Relaxed structures from a DFT study of As on In's site near the interface of Al2O3 on In-terminated InAs(001)

They can include metastable forms and reference structures, such as a clean host or a free molecule. Learned potentials proposed many of the starting structures, and made any amorphous part.

A periodic cell (Al62As41H2In47O104, charge +1, net moment 1 μB), relaxed in r2SCAN:
256
Lattice="12.2171 0 0 0 12.2171 0 -0.1269 -0.2775 28.9809" pbc="T T T"
In 3.282 5.433 0.011
O 10.124 10.029 0.012
In 2.688 0.178 0.325
In 8.936 6.126 0.537
In 6.3 8.733 0.492
In 11.929 9.03 0.464
In 6.161 2.974 0.588
In 9.198 11.845 0.623
As 1.387 4.174 1.445
As 4.435 7.31 1.634
As 1.453 10.565 1.763
As 10.724 1.328 1.898
As 4.401 1.496 1.865
As 7.392 10.587 1.995
As 7.541 4.566 2.112
As 10.622 7.406 2.059
In 0.076 5.795 3.208
In 2.998 8.954 3.194
In 2.861 3.011 3.348
In 9.157 2.926 3.356
In 9.039 9.021 3.403
In 0.019 12.047 3.425
In 5.885 12.149 3.429
In 5.897 6.036 3.471
As 1.455 7.464 4.78
As 1.472 1.404 4.936
As 7.548 1.414 4.856
As 10.708 4.428 4.864
As 4.405 10.513 4.858
As 10.613 10.552 4.893
As 4.395 4.479 4.961
As 7.478 7.542 4.961
In 9.107 5.965 6.336
In 6.001 2.913 6.391
In 12.126 2.885 6.442
In -0.027 9.026 6.386
In 6.009 9.139 6.445
In 9.071 12.089 6.388
In 2.871 6.018 6.463
In 2.892 11.987 6.465
As 4.487 1.346 7.901
As 10.584 1.378 7.941
As 7.594 4.42 7.874
As 10.615 7.481 7.891
As 1.439 4.4 7.972
As 4.506 7.529 7.979
As 1.518 10.399 8.015
As 7.586 10.574 7.978
In 12.091 5.914 9.426
In 12.159 12 9.353
In 3.007 2.875 9.471
In 9.07 2.916 9.474
In 6.1 5.91 9.465
In 9.095 8.969 9.471
In 6.024 12.09 9.46
As 3.873 8.22 10.264
As 1.553 7.556 10.782
As 1.385 1.367 10.934
As 10.606 10.574 10.928
As 7.519 1.439 11.026
As 4.523 4.395 10.989
As 7.572 7.472 11.03
As 4.449 10.549 10.994
As 10.589 4.402 11.065
In 0.075 9.117 12.329
In 2.911 5.93 12.436
In 9.099 -0.107 12.47
In 2.897 -0.038 12.554
In 12.094 2.797 12.567
In 6.013 2.929 12.645
In 9.121 5.998 12.618
In 6.052 9.034 12.579
As 10.931 7.502 13.814
As 4.379 7.486 13.933
As 1.437 4.38 13.992
As 1.42 10.592 14.025
As 7.539 10.681 13.98
As 10.64 1.229 14.187
As 4.465 1.369 14.184
As 7.474 4.544 14.189
In 9.264 9.11 15.125
In 8.768 2.603 15.384
In 3.207 3.267 15.546
In 0.027 5.948 15.519
H 8.286 7.666 15.486
In 2.936 9.112 15.561
In 5.75 5.999 15.673
In 5.884 11.885 15.73
In 11.978 11.693 15.764
O 7.179 1.354 16.012
O 4.743 10.085 16.121
O 11.014 9.883 16.254
O 4.023 4.997 16.522
O 10.884 5.121 16.715
O 6.457 7.59 16.873
O 1.415 6.72 16.97
O 1.194 0.055 17.231
O 3.841 7.673 17.16
Al 5.203 8.768 17.211
O 2.391 2.597 17.348
O 8.363 9.796 17.282
O 8.938 2.67 17.427
O 1.758 9.605 17.482
Al 3.051 6.099 17.602
O 9.733 7.705 17.567
Al 7.966 8.084 17.643
Al 9.78 5.929 17.717
Al 7.247 1.364 17.782
O 11.455 1.741 17.777
O 8.131 5.321 17.778
Al 10.702 9.197 17.846
O 6.001 0.079 17.939
Al 0.928 1.664 17.939
Al 1.303 8.06 18.134
O 8.648 0.466 18.448
Al 1.858 11.125 18.395
Al 8.676 10.962 18.543
Al 8.204 3.782 18.574
O 5.748 9.63 18.601
Al 9.98 1.75 18.712
O 6.711 2.796 18.738
O 10.439 10.679 18.798
O 11.971 8.454 18.904
O 3.43 11.453 18.922
Al 2.928 3.131 18.972
O 2.603 4.87 18.957
Al 5.107 11.231 19.001
O 2.416 7.353 19.302
O 7.566 7.691 19.343
O 5.507 5.137 19.439
O 9.99 5.866 19.466
O 1.583 2.124 19.599
O 9.192 3.038 19.863
Al 6.355 6.512 19.935
O 0.786 11.524 19.884
O 8.043 10.218 19.962
O 4.222 2.643 20.094
Al 5.786 3.547 20.059
Al 6.565 9.173 20.22
Al 11.194 11.516 20.16
O 10.611 0.941 20.309
O 0.217 6.188 20.325
Al 1.93 5.699 20.425
O 5.255 7.843 20.352
O 11.539 3.398 20.457
Al 11.118 5.044 20.523
Al 3.544 7.922 20.541
Al 11.632 7.833 20.57
Al 9.053 6.62 20.828
O 5.544 10.784 20.771
O 9.888 8.165 20.949
Al 0.817 2.801 21.04
O 2.968 9.429 21.235
O 7.454 6.085 21.268
Al 1.537 -0.055 21.42
Al 10.086 2.402 21.364
Al 8.929 9.741 21.443
O 3.087 6.518 21.499
O 10.608 10.539 21.53
O 3.293 0.089 21.622
Al 4.221 1.65 21.65
O 6.689 3.594 21.583
O 1.705 4.234 21.571
O 5.921 1.093 21.662
O 10.111 5.537 21.866
O 7.352 8.817 21.946
Al 4.084 10.655 21.935
O 0.302 8.287 21.963
O 0.83 1.405 22.106
Al 6.597 11.751 22.257
O 8.765 1.688 22.353
O 8.276 11.179 22.351
Al 1.659 9.344 22.517
O 0.844 10.943 22.473
Al 7.069 2.187 22.611
Al 7.081 5.157 22.736
O 3.822 2.71 22.941
O 10.993 2.984 22.913
O 5.272 5.18 22.998
Al 4.026 6.423 22.965
Al 11.42 10.776 23.106
O 4.822 7.934 23.157
O 5.36 10.944 23.181
Al 1.496 4.587 23.354
O 0.126 5.626 23.407
Al 6.534 8.167 23.397
Al 8.98 0.215 23.452
O 10.853 0.228 23.509
O 8.467 4.353 23.521
Al 12.073 1.708 23.649
Al 10.439 4.979 23.583
O 3.017 10.402 23.602
O 7.154 0.592 23.795
Al 0.016 7.441 23.798
O 1.79 8.233 23.847
Al 4.784 3.744 23.919
O 2.837 5.58 24.04
O 7.224 6.63 23.987
O 6.339 2.866 24.188
O 11.495 9.377 24.179
O 1.071 3.15 24.276
O 10.469 6.745 24.297
Al 4.261 11.326 24.455
O 6.575 9.094 24.977
O 8.939 11.353 24.952
O 4.489 0.704 25.066
Al 8.347 3.639 25.126
Al 2.683 9.18 25.069
O 0.646 0.904 25.234
Al 6.49 1.296 25.338
O 10.083 4.145 25.332
Al 7.495 10.483 25.54
O 4.506 4.532 25.553
Al 3.401 5.954 25.721
O 0.368 7.523 25.694
Al 7.332 6.417 25.778
O 3.58 7.753 25.777
O 4.217 10.166 25.789
O 8.178 2.019 25.902
Al 1.319 2.469 25.878
Al 11.997 9.279 25.902
Al 10.466 6.914 26.03
O 1.448 10.15 26.011
O 7.267 4.637 26.163
Al 5.213 8.445 26.184
O 6.456 11.75 26.229
O 11.398 10.927 26.415
Al 0.696 11.784 26.409
O 8.762 7.126 26.498
Al 9.718 11.19 26.546
Al 4.104 1.408 26.642
O 5.861 6.88 26.572
O 5.652 2.259 26.726
O 2.769 2.402 26.753
Al 5.675 4.06 26.773
Al 10.907 4.038 26.865
O 8.441 9.98 26.934
O 0.182 3.126 27.024
O 10.751 8.448 26.963
O 2.292 5.646 27.059
O 11.401 5.719 27.074
Al 5.118 10.992 27.122
Al 0.76 6.597 27.173
Al 8.731 1.795 27.606
O 9.536 0.231 27.705
O 5.515 9.411 27.731
O 4.053 -0.013 27.756
Al 9.103 8.581 27.765
O 10.057 2.914 27.943
O 0.964 0.357 27.995
H 9.084 5.034 28.053
O 5.029 4.269 28.406
O 0.969 7.564 28.563
In 11.931 2.029 28.798
O 7.562 1.566 28.857
O 8.021 7.741 28.94

A periodic cell (Al62As41H2In47O104, charge -1, net moment 1 μB), relaxed in r2SCAN:
256
Lattice="12.2171 0 0 0 12.2171 0 -0.1269 -0.2775 28.9809" pbc="T T T"
In 3.279 5.439 0.024
In 2.677 0.155 0.328
In 8.926 6.124 0.543
In 6.301 8.75 0.51
In 11.931 9.022 0.514
In 6.146 2.986 0.624
In 9.226 11.822 0.647
As 1.377 4.178 1.441
As 4.434 7.314 1.634
As 1.445 10.562 1.791
As 10.729 1.325 1.903
As 4.398 1.457 1.852
As 7.398 10.588 2.006
As 7.543 4.57 2.124
As 10.603 7.397 2.069
In 0.053 5.792 3.237
In 2.992 8.938 3.223
In 2.84 2.961 3.325
In 9.143 2.909 3.376
In 9.03 9.011 3.439
In 5.889 6.035 3.486
In -0.002 12.041 3.463
In 5.868 12.124 3.459
As 1.433 7.459 4.788
As 1.48 1.38 4.95
As 7.536 1.393 4.867
As 4.395 4.409 4.904
As 10.695 4.407 4.878
As 4.39 10.491 4.885
As 10.603 10.529 4.919
As 7.466 7.536 4.976
In 12.109 2.847 6.445
In 5.994 2.898 6.41
In 2.855 5.931 6.386
In 9.093 5.954 6.35
In 0.006 9.076 6.443
In 9.037 12.054 6.417
In 5.956 9.081 6.492
In 2.857 11.953 6.514
As 4.493 1.325 7.913
As 10.591 1.326 7.949
As 7.604 4.392 7.889
As 4.524 7.317 7.885
As 10.613 7.478 7.879
As 1.422 4.373 7.958
As 7.523 10.564 8.01
As 1.636 10.289 8.11
In 0.001 11.943 9.296
In 12.07 5.897 9.412
In 2.992 2.854 9.464
In 9.101 2.89 9.456
In 6.088 5.871 9.477
In 9.083 8.966 9.457
In 5.998 12.105 9.557
As 3.761 8.22 10.053
As 1.542 7.437 10.79
As 1.371 1.359 10.936
As 10.627 10.559 10.905
As 7.569 1.448 11.043
As 4.533 4.344 11.002
As 7.545 7.477 11.015
As 4.391 10.639 11.038
As 10.579 4.399 11.056
In 0.11 9.093 12.271
In 2.935 5.901 12.417
In 2.986 0.059 12.549
In 5.975 9.072 12.48
In 9.122 12.083 12.46
In 12.099 2.805 12.551
In 9.118 6.015 12.583
In 6.042 2.913 12.652
As 10.931 7.515 13.803
As 4.38 7.492 13.904
As 7.536 10.634 13.942
As 1.442 4.375 14.006
As 1.462 10.613 13.956
As 10.66 1.219 14.182
As 4.492 1.412 14.243
As 7.5 4.553 14.191
In 9.288 9.126 15.106
In 8.797 2.603 15.373
In 0.025 5.957 15.505
In 2.953 9.138 15.5
In 3.232 3.299 15.554
In 5.745 6.018 15.621
H 8.333 7.692 15.626
In 12.033 11.658 15.694
In 5.928 11.876 15.697
O 7.224 1.34 16.01
O 4.745 10.103 16.119
O 11.033 9.885 16.259
O 4.037 5.029 16.535
O 10.89 5.154 16.733
O 6.422 7.585 16.879
O 1.405 6.721 16.985
O 1.174 0.08 17.227
O 3.8 7.711 17.168
Al 5.182 8.778 17.205
O 8.33 9.826 17.263
O 2.401 2.617 17.356
O 8.945 2.683 17.429
O 1.76 9.639 17.476
Al 3.049 6.115 17.589
O 9.752 7.738 17.619
Al 7.971 8.097 17.578
Al 9.797 5.962 17.741
Al 7.268 1.369 17.775
O 11.473 1.827 17.819
O 8.15 5.349 17.823
O 6.025 0.086 17.941
Al 0.938 1.692 17.933
Al 10.742 9.208 17.851
Al 1.339 8.085 18.121
Al 1.86 11.155 18.381
O 8.669 0.478 18.457
Al 8.676 10.97 18.528
Al 8.218 3.793 18.575
O 5.713 9.639 18.604
Al 9.99 1.772 18.718
O 6.727 2.801 18.74
O 10.44 10.682 18.799
O 12.007 8.472 18.912
O 3.427 11.496 18.925
Al 2.942 3.147 18.971
O 2.615 4.885 18.961
Al 5.104 11.251 18.986
O 2.417 7.367 19.319
O 7.559 7.727 19.303
O 5.517 5.143 19.444
O 10.024 5.887 19.487
O 1.605 2.132 19.608
O 9.208 3.059 19.873
Al 6.382 6.524 19.896
O 0.787 11.541 19.88
O 8.044 10.238 19.957
O 4.237 2.653 20.093
Al 5.8 3.555 20.053
Al 6.574 9.177 20.189
Al 11.195 11.528 20.153
O 10.616 0.952 20.318
O 0.232 6.192 20.344
Al 1.947 5.717 20.424
O 5.272 7.84 20.357
O 11.553 3.403 20.499
Al 11.137 5.049 20.54
Al 3.562 7.929 20.541
Al 11.647 7.84 20.561
Al 9.078 6.621 20.846
O 5.55 10.804 20.764
Al 0.846 2.811 21.043
O 9.9 8.171 20.958
O 7.47 6.091 21.245
O 2.982 9.438 21.231
Al 1.537 -0.039 21.412
Al 10.096 2.41 21.373
Al 8.932 9.749 21.431
O 3.102 6.527 21.504
O 10.611 10.549 21.523
O 3.295 0.104 21.622
Al 4.229 1.66 21.644
O 6.699 3.598 21.581
O 1.727 4.246 21.577
O 5.927 1.1 21.663
O 10.119 5.53 21.881
O 7.359 8.823 21.933
Al 4.09 10.671 21.921
O 0.308 8.3 21.958
O 0.832 1.418 22.113
Al 6.601 11.75 22.242
O 8.771 1.689 22.354
O 8.281 11.18 22.353
Al 1.667 9.355 22.507
O 0.849 10.954 22.464
Al 7.076 2.19 22.611
Al 7.09 5.16 22.716
O 3.828 2.719 22.935
O 10.979 2.993 22.947
O 5.284 5.181 23
Al 4.04 6.426 22.967
Al 11.426 10.781 23.097
O 4.832 7.937 23.167
O 5.364 10.947 23.172
Al 1.515 4.597 23.358
O 0.142 5.631 23.41
Al 6.544 8.173 23.383
Al 8.983 0.214 23.455
O 10.855 0.232 23.506
O 8.462 4.348 23.521
Al 10.449 4.966 23.591
O 3.017 10.41 23.594
Al 12.074 1.716 23.656
O 7.158 0.59 23.793
Al 0.026 7.447 23.796
O 1.798 8.242 23.834
Al 4.792 3.745 23.921
O 2.854 5.591 24.047
O 7.239 6.634 23.964
O 6.342 2.861 24.184
O 11.5 9.386 24.171
O 1.082 3.158 24.275
O 10.477 6.743 24.288
Al 4.264 11.325 24.447
O 6.581 9.095 24.965
O 8.943 11.354 24.958
O 4.482 0.703 25.051
Al 8.343 3.636 25.127
Al 2.674 9.188 25.065
O 0.635 0.916 25.236
Al 6.492 1.293 25.336
O 10.074 4.157 25.342
Al 7.495 10.483 25.534
O 4.504 4.519 25.553
Al 3.427 5.965 25.733
O 0.385 7.539 25.684
Al 7.318 6.406 25.756
O 3.564 7.768 25.78
O 4.22 10.165 25.778
O 8.181 2.017 25.9
Al 1.317 2.479 25.881
Al 11.99 9.284 25.898
Al 10.447 6.908 26.018
O 1.443 10.165 26
O 7.256 4.631 26.157
Al 5.206 8.449 26.165
O 6.45 11.747 26.22
O 11.393 10.932 26.416
Al 0.687 11.794 26.412
O 5.824 6.861 26.51
O 8.744 7.111 26.481
Al 4.099 1.396 26.634
Al 9.71 11.18 26.562
O 5.645 2.247 26.71
O 2.769 2.397 26.745
Al 5.669 4.041 26.777
Al 10.902 4.046 26.875
O 10.726 8.449 26.918
O 8.427 9.971 26.929
O 0.182 3.141 27.021
O 2.3 5.658 27.058
O 11.406 5.729 27.058
Al 5.118 10.983 27.119
Al 0.765 6.611 27.162
Al 8.726 1.795 27.614
O 4.041 -0.029 27.739
O 9.504 0.219 27.716
O 5.518 9.399 27.718
Al 9.098 8.573 27.757
O 10.062 2.905 27.94
O 0.963 0.365 27.991
H 9.11 5.047 28.052
O 5.021 4.262 28.403
O 0.955 7.594 28.539
O 7.536 1.606 28.841
In 11.95 2.055 28.823
O 8.005 7.731 28.915
O 10.008 9.741 28.965

A periodic cell (Al62As41H2In47O104, charge +2), relaxed in HSE06:
256
Lattice="12.2171 0 0 0 12.2171 0 -0.1269 -0.2775 28.9809" pbc="T T T"
In 3.3 5.472 0.016
O 10.158 10.028 0.039
In 2.72 0.218 0.315
In 6.326 8.78 0.504
In 11.945 9.021 0.516
In 6.17 3.063 0.623
In 8.949 6.172 0.591
In 9.277 11.834 0.647
As 1.408 4.198 1.471
As 4.46 7.348 1.646
As 1.468 10.605 1.762
As 10.749 1.375 1.899
As 4.422 1.534 1.879
As 7.443 10.615 2.025
As 10.62 7.446 2.134
As 7.546 4.621 2.17
In 0.067 5.8 3.225
In 3.001 8.987 3.175
In 5.922 -0.028 3.42
In 9.156 2.949 3.369
In 2.867 3.02 3.374
In 0.035 12.081 3.426
In 5.888 6.079 3.503
In 9.053 9.064 3.484
As 1.502 7.456 4.775
As 4.444 10.523 4.839
As 7.566 1.437 4.889
As 10.704 4.436 4.896
As 1.475 1.408 4.986
As 4.401 4.503 4.99
As 7.47 7.566 5.007
As 10.671 10.588 4.963
In 6.026 2.96 6.403
In 9.085 5.964 6.351
In 12.16 8.901 6.353
In 3.035 12.063 6.421
In 9.083 12.118 6.425
In 12.122 2.908 6.472
In 2.881 6.034 6.49
In 6.002 9.167 6.468
As 4.506 1.409 7.937
As 7.533 4.504 7.927
As 10.582 7.481 7.924
As 10.594 1.397 7.988
As 1.411 4.456 8.002
As 1.515 10.449 7.994
As 7.561 10.615 7.997
As 4.441 7.624 8.063
In 6.003 -0.091 9.483
In 2.959 2.909 9.463
In 9.036 2.96 9.48
In 12.057 5.953 9.473
In 9.071 9.013 9.46
As 2.987 9.071 9.464
In 12.117 12.068 9.5
In 6.046 5.974 9.567
As 1.523 7.624 10.839
As 1.403 1.408 10.989
As 7.488 1.47 11.039
As 4.503 4.383 10.992
As 7.598 7.489 11.041
As 4.377 10.526 10.968
As 10.576 10.562 10.967
As 10.558 4.432 11.09
In 2.988 5.973 12.408
In 0.046 9.178 12.428
In 9.055 -0.09 12.465
In 6.002 8.963 12.524
In 2.835 -0.055 12.623
In 12.07 2.842 12.593
In 5.974 2.931 12.674
In 9.105 6.01 12.674
As 4.342 7.53 13.947
As 10.902 7.531 13.862
As 7.441 10.685 13.908
As 1.457 4.437 13.954
As 1.31 10.686 14.141
As 10.584 1.259 14.158
As 4.412 1.389 14.211
As 7.415 4.562 14.201
In 9.199 9.166 15.127
In 8.698 2.601 15.36
H 8.232 7.7 15.411
In 0.028 5.949 15.519
In 3.135 3.268 15.608
In 2.898 9.168 15.567
In 5.671 6.003 15.678
In 5.834 11.88 15.711
O 7.146 1.335 16.019
In 11.831 11.877 15.964
O 4.731 10.07 16.123
O 10.945 9.967 16.256
O 3.981 4.99 16.537
O 10.862 5.123 16.671
O 6.449 7.556 16.87
O 1.388 6.679 16.993
O 3.831 7.645 17.107
O 1.294 0.032 17.224
Al 5.189 8.736 17.196
O 8.316 9.782 17.26
O 2.32 2.6 17.404
O 9.008 2.662 17.378
O 9.709 7.695 17.522
O 1.735 9.555 17.465
O 11.438 1.427 17.635
Al 3.027 6.092 17.646
Al 7.944 8.075 17.645
Al 9.762 5.91 17.689
Al 7.187 1.298 17.782
O 8.131 5.272 17.771
Al 10.701 9.174 17.817
O 5.959 0.025 17.927
Al 0.921 1.591 18.001
Al 1.289 8.021 18.143
O 8.621 0.424 18.394
Al 1.88 11.066 18.371
Al 8.208 3.722 18.532
Al 8.662 10.924 18.531
Al 9.972 1.678 18.624
O 5.76 9.57 18.596
O 6.704 2.754 18.704
O 10.419 10.636 18.788
O 11.957 8.439 18.899
O 3.436 11.34 18.949
O 2.583 4.84 19.001
Al 5.111 11.16 19.006
Al 2.833 3.094 19.061
O 2.454 7.326 19.263
O 7.59 7.647 19.348
O 5.522 5.096 19.425
O 9.982 5.874 19.435
O 1.495 2.071 19.66
O 9.149 2.922 19.815
O 0.801 11.46 19.839
Al 6.364 6.467 19.924
Al 5.779 3.506 20.04
O 8.043 10.184 19.953
O 4.204 2.609 20.103
O 11.543 3.434 20.136
Al 11.221 11.458 20.128
O 10.642 0.889 20.213
Al 6.573 9.13 20.228
O 0.215 6.21 20.321
O 5.268 7.793 20.345
Al 11.124 5.042 20.465
Al 1.888 5.63 20.462
Al 3.556 7.864 20.532
Al 11.626 7.83 20.583
Al 9.04 6.632 20.772
O 5.572 10.726 20.768
O 9.886 8.163 20.946
Al 10.076 2.304 21.24
Al 0.579 2.747 21.155
O 2.995 9.368 21.244
Al 1.626 -0.129 21.346
O 7.463 6.074 21.262
Al 8.936 9.731 21.435
O 3.062 6.476 21.494
O 10.626 10.519 21.513
O 3.376 0.012 21.592
O 5.963 1.064 21.626
Al 4.242 1.603 21.648
O 6.705 3.573 21.561
O 1.57 4.207 21.605
O 10.142 5.566 21.834
Al 4.124 10.587 21.939
O 0.295 8.271 21.989
O 7.36 8.81 21.955
O 1.037 1.298 22.115
Al 6.618 11.726 22.244
O 8.307 11.188 22.329
O 8.831 1.719 22.391
O 0.885 10.893 22.414
O 11.326 2.73 22.48
Al 1.689 9.307 22.512
Al 7.094 2.163 22.578
Al 7.07 5.158 22.72
O 3.909 2.652 22.959
O 5.265 5.167 22.972
Al 4.004 6.395 22.961
O 4.817 7.903 23.134
Al 11.471 10.747 23.07
O 5.399 10.908 23.178
Al 9.015 0.202 23.449
Al 1.4 4.591 23.371
Al 6.522 8.158 23.4
O 10.9 0.182 23.505
O 8.513 4.451 23.498
O 0.041 5.654 23.5
Al -0.001 1.564 23.578
Al 10.33 5.246 23.613
O 3.049 10.372 23.604
O 7.176 0.596 23.769
Al 0.017 7.505 23.821
Al 4.831 3.731 23.91
O 1.795 8.227 23.867
O 2.794 5.559 24.035
O 7.205 6.629 24.003
O 6.44 2.911 24.162
O 11.542 9.398 24.194
O 1.024 3.115 24.256
O 10.415 6.91 24.313
Al 4.294 11.304 24.444
O 4.533 0.678 25.048
O 6.58 9.088 24.985
O 8.948 11.356 24.953
Al 8.332 3.647 25.069
Al 2.697 9.178 25.078
O 0.719 0.854 25.214
O 10.11 4.158 25.232
Al 6.53 1.294 25.323
O 4.533 4.559 25.526
Al 7.511 10.472 25.546
Al 3.387 5.947 25.704
O 0.357 7.543 25.716
Al 1.335 2.441 25.846
Al 7.345 6.433 25.797
O 3.606 7.744 25.766
O 4.227 10.164 25.797
O 8.211 2.029 25.871
Al 12.008 9.304 25.925
O 1.462 10.144 26.038
Al 10.481 6.964 26.059
O 7.294 4.647 26.155
Al 5.229 8.444 26.203
O 6.482 11.749 26.224
O 11.409 10.953 26.442
Al 0.724 11.78 26.429
O 8.779 7.128 26.531
Al 4.133 1.41 26.602
O 5.893 6.897 26.614
Al 9.723 11.212 26.552
O 5.667 2.279 26.661
O 2.795 2.397 26.694
Al 10.939 4.03 26.77
Al 5.692 4.075 26.757
O 8.465 9.984 26.937
O 0.211 3.124 26.988
O 11.404 5.711 27.03
O 10.764 8.476 26.989
O 2.304 5.669 27.071
Al 5.133 11.006 27.11
Al 0.756 6.598 27.181
Al 8.732 1.83 27.589
O 4.078 0.008 27.749
O 9.486 0.236 27.724
O 5.523 9.433 27.744
Al 9.12 8.597 27.789
O 10.093 2.921 27.865
O 0.986 0.386 28.003
H 9.145 5.025 28.155
O 5.025 4.275 28.387
O 0.935 7.528 28.596
O 7.555 1.719 28.831
In 11.945 2.08 28.777
O 8.038 7.771 28.969
